Relaxed point defects in Si2ON2 (Cmc21)

Each is one defect in a periodic cell, named by the atoms that it adds and removes. Nearby atoms may have rearranged, and its site needn't be the most stable one. Unless it was free, the lattice is the bulk crystal's, which may come from another functional.

Cl in place of one N atom (ClN31O16Si32, charge +2), relaxed in r2SCAN:
80
Lattice="8.8851 -5.5014 0 -8.8851 -5.5014 0 0 -5.5014 -9.7122" pbc="T T T"
Si -2.818 -12.935 -9.694
Si -1.569 -10.179 -9.711
Si 7.327 -10.191 -9.699
Si -2.868 -7.439 -9.704
O -0.001 -9.795 -9.484
O 0.02 -15.379 -9.415
O -4.392 -12.589 -9.443
O 4.441 -12.613 -9.419
N 2.526 -14.392 -9.039
N -6.931 -11.698 -9.024
N 1.955 -11.639 -8.999
N 2.493 -8.884 -8.958
N -2.457 -14.444 -8.939
N -1.893 -11.694 -8.945
N 6.912 -11.688 -8.943
N -2.501 -8.949 -8.938
Si -5.784 -8.806 -7.47
Si 1.431 -6.741 -7.524
Si -1.532 -11.858 -7.272
Si 1.583 -11.774 -7.322
Si -2.821 -9.127 -7.267
Si 2.939 -9.107 -7.3
Si 6.07 -9.093 -7.272
Si -1.653 -6.375 -7.278
O -0.09 -6.894 -7.124
O 0.05 -12.194 -7.03
O -4.433 -9.505 -7.034
O 4.492 -9.439 -7.039
Cl -7.443 -10.094 -6.676
N 2.617 -12.972 -6.575
N 1.94 -10.282 -6.552
N 2.517 -7.57 -6.559
N -2.462 -13.092 -6.511
N -1.909 -10.351 -6.51
N 7.004 -10.348 -6.502
N -2.573 -7.598 -6.509
Si 1.573 -10.153 -4.871
Si -5.981 -7.378 -4.859
Si 2.862 -7.395 -4.869
Si -1.557 -10.203 -4.83
Si -2.866 -7.461 -4.818
Si 5.994 -7.419 -4.85
Si -1.656 -4.684 -4.8
O 4.42 -7.019 -4.661
O 0.009 -9.844 -4.599
O -4.428 -7.113 -4.541
Si 1.433 -4.602 -4.512
O -0.111 -4.263 -4.39
N -1.932 -11.715 -4.084
N 1.945 -11.672 -4.13
N -2.491 -8.967 -4.084
N 6.273 -8.953 -4.098
N -6.366 -8.903 -4.102
N 2.51 -8.908 -4.127
N -1.937 -6.215 -4.084
N 1.887 -6.172 -4.11
Si 2.873 -9.076 -2.454
Si -7.312 -6.326 -2.453
Si -2.829 -9.109 -2.406
Si 7.33 -6.363 -2.414
Si -1.58 -6.344 -2.404
Si 1.555 -6.331 -2.409
Si -2.902 -3.593 -2.406
Si 2.939 -3.557 -2.417
O 0.022 -12.21 -2.18
O -4.407 -9.445 -2.159
O 4.417 -9.422 -2.132
O -0.001 -6.648 -2.142
N -1.9 -10.346 -1.659
N 1.916 -10.301 -1.708
N -2.478 -7.597 -1.655
N 6.38 -7.587 -1.659
N -6.321 -7.54 -1.71
N 2.531 -7.541 -1.724
N -1.964 -4.833 -1.665
N 1.938 -4.784 -1.715
Si 2.883 -7.356 -0.075
Si 2.952 -1.91 -0.054
Si -7.313 -4.66 -0.045
Si 1.558 -4.623 -0.03

Cl in place of one N atom (ClN31O16Si32), loosely relaxed in r2SCAN:
80
Lattice="8.8851 -5.5014 0 -8.8851 -5.5014 0 0 -5.5014 -9.7122" pbc="T T T"
Si -2.928 -12.884 -9.698
Si 1.576 -10.262 -9.691
Si -7.301 -10.246 -9.675
Si -1.565 -10.14 -9.711
Si 7.313 -10.108 -9.694
Si 2.8 -7.487 -9.668
O 4.418 -12.559 -9.625
O 0.021 -15.335 -9.459
O -4.511 -12.654 -9.46
O 0.014 -9.939 -9.443
N -6.303 -8.998 -8.997
N -2.357 -8.817 -8.978
N -2.487 -14.365 -8.929
N 1.92 -11.787 -8.941
N -6.948 -11.715 -8.861
N -2.05 -11.612 -8.945
N 6.876 -11.594 -8.925
N 2.461 -9.009 -8.924
Si -5.673 -8.92 -7.429
Si 1.493 -11.95 -7.283
Si -1.666 -11.767 -7.28
Si 2.806 -9.158 -7.251
Si 5.96 -9.015 -7.27
Si -2.642 -8.846 -7.302
O -4.199 -8.35 -7.279
Si -1.548 -6.189 -7.265
O -0.101 -12.138 -7.055
O 0.017 -6.424 -7.121
Si 1.611 -6.28 -7.115
O 4.401 -9.393 -7.038
Cl -4.939 -10.792 -6.889
N -2.606 -12.989 -6.514
N 1.957 -10.472 -6.51
N -1.994 -10.235 -6.527
N 6.887 -10.227 -6.497
N -6.588 -7.795 -6.505
N 2.364 -7.698 -6.446
N -2.145 -7.504 -6.383
Si 1.507 -4.863 -4.951
Si -6.063 -7.576 -4.861
Si 1.561 -10.308 -4.842
Si -1.6 -10.128 -4.846
Si 2.804 -7.565 -4.795
Si -2.853 -7.383 -4.837
Si 5.953 -7.386 -4.827
O -4.478 -7.186 -4.756
Si -1.622 -4.626 -4.828
O -0.004 -9.925 -4.621
O -0.027 -4.398 -4.637
O 4.367 -7.189 -4.541
N 1.921 -11.823 -4.089
N -2.033 -11.619 -4.093
N -6.396 -9.107 -4.135
N 2.495 -9.091 -4.071
N -2.481 -8.881 -4.062
N 6.398 -8.866 -4.069
N 1.871 -6.322 -4.073
N -2.066 -6.094 -4.037
Si 2.853 -9.183 -2.401
Si -2.898 -9.044 -2.407
Si -7.338 -6.421 -2.413
Si 1.502 -6.412 -2.415
Si -1.64 -6.285 -2.397
Si 7.281 -6.272 -2.432
Si 2.831 -3.686 -2.435
Si -2.879 -3.528 -2.407
O -0.044 -12.145 -2.204
O -4.462 -9.421 -2.188
O -0.08 -6.667 -2.16
O 4.443 -9.399 -2.149
N -1.942 -10.264 -1.654
N 2.397 -7.68 -1.683
N -2.574 -7.523 -1.655
N 6.372 -7.511 -1.683
N -1.946 -4.762 -1.655
N 1.971 -10.44 -1.632
N -6.475 -7.686 -1.64
N 1.951 -4.932 -1.646
Si 2.86 -7.462 -0.057
Si -2.872 -1.844 -0.019

Cl in place of one N atom (ClN31O16Si32, charge -2), loosely relaxed in r2SCAN:
80
Lattice="8.8851 -5.5014 0 -8.8851 -5.5014 0 0 -5.5014 -9.7122" pbc="T T T"
Si -2.872 -12.961 -9.703
Si 2.896 -12.926 -9.668
Si -1.564 -10.21 -9.698
Si 1.59 -10.159 -9.696
Si -7.293 -10.145 -9.624
Si 2.818 -7.365 -9.628
O -4.448 -12.61 -9.472
O 4.483 -12.576 -9.496
O 0.003 -9.873 -9.449
N -2.488 -14.48 -8.967
N 6.951 -11.706 -8.972
N -2.51 -8.971 -8.957
N 2.566 -14.417 -8.906
N -1.933 -11.723 -8.943
N 1.99 -11.649 -8.926
N 2.478 -8.905 -8.918
N -6.969 -11.634 -8.781
Cl 0.24 -14.634 -7.362
Si -1.544 -11.838 -7.27
Si -2.947 -9.13 -7.283
Si 6.067 -9.146 -7.284
Si 2.901 -9.05 -7.258
Si -1.632 -6.432 -7.289
Si 1.631 -11.752 -7.245
O 4.478 -9.388 -7.077
Si -6.107 -9.046 -7.1
O -0.129 -7.005 -7.115
O 0.038 -11.914 -6.982
O -4.494 -9.468 -7.049
Si 1.401 -6.364 -7.038
N -2.403 -13.138 -6.532
N 2.62 -12.906 -6.498
N -2.009 -10.354 -6.518
N 1.984 -10.256 -6.479
N -2.617 -7.621 -6.527
N 2.542 -7.585 -6.479
N -2.061 -4.966 -6.481
Si 1.689 -4.771 -5.269
Si -1.589 -10.188 -4.863
Si 6.121 -7.508 -4.862
Si -1.474 -4.774 -4.874
Si 1.574 -10.132 -4.82
Si -6.033 -7.391 -4.799
Si -2.915 -7.448 -4.843
Si 2.945 -7.442 -4.825
O 0.104 -4.532 -4.687
O -0.02 -9.817 -4.627
O 4.548 -7.264 -4.616
O -4.449 -7.067 -4.495
N -1.906 -11.719 -4.116
N -2.544 -8.975 -4.1
N 6.544 -8.993 -4.093
N -6.465 -8.887 -4.107
N -1.919 -6.257 -4.093
N 2.178 -6.114 -4.103
N 1.947 -11.625 -4.048
N 2.486 -8.912 -4.032
Si 1.666 -6.287 -2.48
Si 2.781 -3.527 -2.455
Si -2.937 -9.098 -2.431
Si 2.921 -9.065 -2.375
Si -1.509 -6.391 -2.434
Si -7.287 -6.267 -2.372
Si 7.309 -6.336 -2.437
Si -2.784 -3.628 -2.444
O 0.08 -6.674 -2.272
O 0.005 -12.024 -2.172
O 4.515 -9.377 -2.242
O -4.514 -9.306 -2.184
N -2.113 -10.393 -1.684
N -2.448 -7.617 -1.658
N 6.472 -7.632 -1.674
N -1.91 -4.886 -1.661
N 1.939 -4.797 -1.652
N 2.102 -10.333 -1.578
N -6.465 -7.551 -1.595
N 2.543 -7.543 -1.642
O -0.004 -9.898 -0.203
Si 7.307 -4.706 -0.054
Si -2.845 -1.953 -0.016

Cl in place of one N atom (ClN31O16Si32, charge -4), loosely relaxed in r2SCAN:
80
Lattice="8.8851 -5.5014 0 -8.8851 -5.5014 0 0 -5.5014 -9.7122" pbc="T T T"
Si -2.87 -12.959 -9.683
Si 2.869 -12.989 -9.664
Si -7.263 -10.222 -9.711
Si -1.563 -10.193 -9.688
Si 1.606 -10.191 -9.673
Si -2.861 -7.439 -9.709
Si 2.822 -7.42 -9.698
O -4.441 -12.632 -9.462
O 4.459 -12.594 -9.51
O 0.01 -9.875 -9.462
N 1.8 -6.281 -9.064
N 2.555 -14.491 -8.991
N 6.91 -11.68 -8.955
N -2.463 -14.469 -8.95
N -1.926 -11.713 -8.935
N 1.963 -11.701 -8.934
N -2.497 -8.953 -8.946
N 2.529 -8.951 -8.941
Si -1.528 -11.811 -7.257
Si -2.97 -9.12 -7.271
Si 6.088 -9.127 -7.26
Si 2.906 -8.979 -7.26
Si -1.564 -6.418 -7.279
Cl 0.193 -14.48 -7.215
Si 1.673 -11.798 -7.236
O -0.047 -6.895 -7.218
O -4.492 -9.477 -7.058
Si -6.235 -9.413 -7.13
O 4.495 -9.331 -7.06
Si 1.522 -6.064 -7.134
O 0.051 -11.789 -6.967
N -2.4 -13.105 -6.518
N 2.607 -13.001 -6.543
N -2.015 -10.339 -6.503
N 2.048 -10.253 -6.504
N -2.558 -7.617 -6.518
N 2.564 -7.487 -6.519
N -2.039 -4.951 -6.452
Si 1.567 -4.737 -5.121
Si -1.555 -10.185 -4.864
Si 1.622 -10.149 -4.856
Si -6.041 -7.475 -4.87
Si 6.076 -7.467 -4.857
Si 2.905 -7.377 -4.857
Si -2.906 -7.457 -4.848
Si -1.513 -4.746 -4.818
O 0.019 -9.837 -4.638
O 4.519 -7.15 -4.611
O -4.452 -7.149 -4.521
O 0 -4.455 -4.379
N -1.894 -11.712 -4.106
N 1.974 -11.659 -4.109
N -2.486 -8.965 -4.085
N 6.429 -8.972 -4.093
N 2.519 -8.901 -4.086
N -1.966 -6.246 -4.064
N -6.494 -8.888 -4.042
N 2.122 -6.134 -4.025
Si 2.826 -3.567 -2.45
Si -2.898 -9.108 -2.426
Si 2.888 -9.053 -2.416
Si -1.537 -6.372 -2.415
Si -7.249 -6.321 -2.434
Si 1.639 -6.298 -2.431
Si 7.346 -6.346 -2.431
Si -2.827 -3.603 -2.428
O 0.038 -12.12 -2.207
O -4.466 -9.405 -2.197
O 4.48 -9.365 -2.198
O 0.043 -6.659 -2.195
N -2.029 -10.38 -1.683
N 2.036 -10.333 -1.698
N -6.349 -7.568 -1.672
N 6.461 -7.61 -1.663
N -2.464 -7.615 -1.644
N 2.511 -7.562 -1.644
N -1.946 -4.865 -1.648
N 1.957 -4.81 -1.623
O 0.011 -9.881 -0.109
Si 7.332 -4.702 -0.03

Cl in place of one N atom (ClN31O16Si32, charge -3, atomic moments summing to 0.5 μB), loosely relaxed in r2SCAN:
80
Lattice="8.8851 -5.5014 0 -8.8851 -5.5014 0 0 -5.5014 -9.7122" pbc="T T T"
Si -2.877 -12.961 -9.688
Si 2.887 -12.957 -9.67
Si -7.272 -10.174 -9.689
Si -1.565 -10.204 -9.689
Si 1.596 -10.178 -9.68
Si 2.81 -7.389 -9.656
O -4.451 -12.626 -9.463
O 4.475 -12.583 -9.504
O 0.005 -9.883 -9.448
N -2.47 -14.473 -8.951
N 2.556 -14.451 -8.955
N 6.938 -11.69 -8.96
N -7.024 -11.69 -8.919
N -1.935 -11.719 -8.935
N 1.98 -11.679 -8.929
N -2.497 -8.959 -8.949
N 2.494 -8.926 -8.927
Cl 0.226 -14.603 -7.294
Si -1.537 -11.827 -7.261
Si -2.946 -9.12 -7.274
Si 6.073 -9.138 -7.267
Si 2.898 -9.015 -7.258
Si -1.59 -6.422 -7.28
Si 1.655 -11.785 -7.242
O -0.075 -6.934 -7.166
O 4.481 -9.358 -7.068
Si -6.168 -9.232 -7.112
Si 1.47 -6.202 -7.078
O 0.044 -11.875 -6.978
O -4.48 -9.451 -7.047
N -2.396 -13.126 -6.52
N 2.6 -12.98 -6.526
N -2.006 -10.348 -6.508
N 2.018 -10.264 -6.492
N -2.569 -7.619 -6.516
N 2.553 -7.533 -6.5
N -2.049 -4.956 -6.461
Si 1.624 -4.749 -5.176
Si -1.571 -10.187 -4.859
Si 6.098 -7.487 -4.856
Si 1.599 -10.144 -4.84
Si -2.911 -7.454 -4.843
Si -6.039 -7.441 -4.838
Si 2.927 -7.407 -4.841
Si -1.503 -4.763 -4.834
O 0.001 -9.828 -4.63
O 4.534 -7.198 -4.612
O -4.454 -7.109 -4.52
O 0.044 -4.504 -4.506
N -1.899 -11.716 -4.109
N 1.958 -11.647 -4.085
N -2.519 -8.972 -4.089
N 6.476 -8.983 -4.089
N -6.479 -8.883 -4.058
N 2.508 -8.91 -4.065
N -1.953 -6.253 -4.069
N 2.15 -6.126 -4.057
Si 1.647 -6.292 -2.452
Si -2.921 -9.102 -2.424
Si 2.909 -9.056 -2.402
Si -1.527 -6.384 -2.419
Si -7.272 -6.295 -2.411
Si 7.325 -6.34 -2.432
Si -2.805 -3.614 -2.43
Si 2.8 -3.544 -2.438
O 0.019 -12.067 -2.185
O -4.493 -9.352 -2.177
O 4.5 -9.369 -2.21
O 0.058 -6.67 -2.229
N -2.076 -10.387 -1.681
N 2.073 -10.334 -1.652
N 6.469 -7.621 -1.664
N -1.929 -4.877 -1.651
N -6.42 -7.556 -1.625
N -2.458 -7.617 -1.644
N 2.528 -7.553 -1.648
N 1.944 -4.804 -1.632
O 0.004 -9.874 -0.164
Si 7.321 -4.701 -0.042
Si -2.848 -1.943 -0.002

Cl in place of one N atom (ClN31O16Si32, charge -1, atomic moments summing to 0.5 μB), loosely relaxed in r2SCAN:
80
Lattice="8.8851 -5.5014 0 -8.8851 -5.5014 0 0 -5.5014 -9.7122" pbc="T T T"
Si -2.867 -12.97 -9.698
Si 2.912 -12.892 -9.7
Si -1.579 -10.213 -9.693
Si -7.28 -10.137 -9.686
Si 1.566 -10.145 -9.703
Si 2.834 -7.371 -9.654
O -4.443 -12.624 -9.469
O 4.49 -12.543 -9.493
O -0.015 -9.855 -9.44
N -2.47 -14.483 -8.951
N 2.573 -14.403 -8.974
N 6.982 -11.72 -8.958
N -2.538 -8.98 -8.953
N -1.934 -11.73 -8.942
N 1.977 -11.644 -8.947
N 2.463 -8.893 -8.93
N -6.933 -11.605 -8.808
Cl 0.356 -14.666 -7.28
Si -1.558 -11.835 -7.27
Si 1.614 -11.734 -7.269
Si -2.962 -9.131 -7.28
Si 6.052 -9.136 -7.277
Si 2.891 -9.033 -7.272
Si -1.611 -6.413 -7.273
Si -6.122 -9.003 -7.219
O 4.463 -9.373 -7.072
Si 1.499 -6.309 -7.087
O 0.029 -11.925 -6.988
O -4.53 -9.444 -7.033
O -0.062 -6.836 -7.026
N -2.395 -13.141 -6.524
N 2.597 -12.918 -6.529
N -2.036 -10.36 -6.512
N 1.98 -10.246 -6.496
N -2.579 -7.626 -6.525
N 2.559 -7.55 -6.483
N -2.039 -4.937 -6.484
Si 1.672 -4.781 -5.078
Si -1.59 -10.195 -4.86
Si 6.124 -7.503 -4.854
Si -1.512 -4.783 -4.853
Si 1.568 -10.139 -4.837
Si -2.908 -7.464 -4.841
Si 2.958 -7.45 -4.82
Si -6.031 -7.396 -4.838
O -0.02 -9.821 -4.64
O 4.551 -7.241 -4.6
O 0.077 -4.598 -4.631
O -4.457 -7.108 -4.522
N -1.897 -11.722 -4.109
N 1.938 -11.648 -4.08
N -2.539 -8.982 -4.096
N 6.535 -8.989 -4.083
N -6.466 -8.913 -4.141
N 2.496 -8.927 -4.055
N -1.952 -6.259 -4.078
N 2.15 -6.157 -4.07
Si 2.788 -3.549 -2.457
Si -2.932 -9.112 -2.43
Si 2.929 -9.068 -2.398
Si -1.535 -6.401 -2.421
Si -7.294 -6.281 -2.402
Si 1.629 -6.311 -2.448
Si 7.312 -6.344 -2.43
Si -2.787 -3.627 -2.431
O 0.054 -6.7 -2.251
O 0.008 -12.048 -2.164
O 4.513 -9.388 -2.234
O -4.516 -9.349 -2.21
N -2.093 -10.395 -1.674
N -2.468 -7.63 -1.653
N 6.469 -7.632 -1.663
N 2.547 -7.548 -1.66
N -1.918 -4.892 -1.655
N 1.912 -4.798 -1.663
N 2.085 -10.336 -1.624
N -6.446 -7.554 -1.628
O 0.003 -9.881 -0.129
Si 7.311 -4.714 -0.045
Si -2.841 -1.951 -0.005

Cl in place of one N atom (ClN31O16Si32, charge +1, atomic moments summing to 0.5 μB), loosely relaxed in r2SCAN:
80
Lattice="8.8851 -5.5014 0 -8.8851 -5.5014 0 0 -5.5014 -9.7122" pbc="T T T"
Si -2.906 -12.887 -9.688
Si -1.559 -10.138 -9.709
Si 7.35 -10.097 -9.69
Si -2.832 -7.334 -9.684
O 4.447 -12.576 -9.504
O 0.025 -9.926 -9.45
O 0.052 -15.305 -9.445
O -4.494 -12.64 -9.428
N 1.911 -11.803 -8.974
N -6.273 -9.015 -9.036
N 2.507 -9.046 -8.971
N -2.33 -8.813 -8.951
N 1.864 -6.318 -9.039
N -2.467 -14.371 -8.917
N -2.044 -11.606 -8.938
N 6.976 -11.595 -8.892
Si -5.717 -8.868 -7.456
Si 1.622 -6.569 -7.397
Si 1.469 -11.954 -7.314
Si -1.671 -11.789 -7.273
Si 2.846 -9.253 -7.299
Si 5.981 -9.019 -7.255
Si -2.595 -8.882 -7.281
Si -1.467 -6.139 -7.225
O -0.109 -12.185 -7.07
O -4.188 -8.658 -7.136
O 4.427 -9.445 -7.047
O 0.166 -6.128 -6.971
Cl -5.515 -10.828 -6.758
N 2.328 -13.244 -6.527
N -2.633 -12.989 -6.507
N 1.942 -10.491 -6.54
N -1.992 -10.272 -6.507
N 6.923 -10.202 -6.452
N 2.315 -7.807 -6.506
N -2.092 -7.495 -6.418
Si 1.557 -10.301 -4.867
Si -6.016 -7.527 -4.878
Si -1.603 -10.154 -4.83
Si 2.738 -7.535 -4.83
Si -2.813 -7.378 -4.848
Si 5.894 -7.369 -4.825
O -4.433 -7.148 -4.814
Si 1.413 -4.681 -4.759
Si -1.664 -4.585 -4.765
O -0.007 -9.945 -4.628
O 4.297 -7.117 -4.624
O -0.111 -4.263 -4.381
N 1.947 -11.798 -4.109
N -2.062 -11.63 -4.072
N 2.473 -9.058 -4.101
N -6.349 -9.032 -4.099
N -2.464 -8.877 -4.066
N 6.283 -8.854 -4.053
N 1.792 -6.278 -4.128
N -2.041 -6.096 -4.031
Si 2.849 -9.165 -2.433
Si -2.862 -9.049 -2.401
Si -7.329 -6.425 -2.443
Si 1.494 -6.401 -2.439
Si -1.634 -6.28 -2.385
Si 7.291 -6.291 -2.421
Si 2.891 -3.68 -2.432
Si -2.911 -3.517 -2.376
O -0.03 -12.186 -2.226
O -4.419 -9.456 -2.163
O 4.42 -9.405 -2.115
O -0.074 -6.665 -2.129
N 1.95 -10.421 -1.683
N -6.409 -7.675 -1.694
N 2.441 -7.645 -1.719
N 1.959 -4.918 -1.682
N -1.899 -10.268 -1.648
N -2.565 -7.525 -1.646
N 6.359 -7.501 -1.645
N -1.958 -4.755 -1.648
Si 2.89 -7.454 -0.084
Si 1.574 -4.778 -0.017
Si -7.3 -4.739 -0.025
Si 2.862 -2.044 -0.043
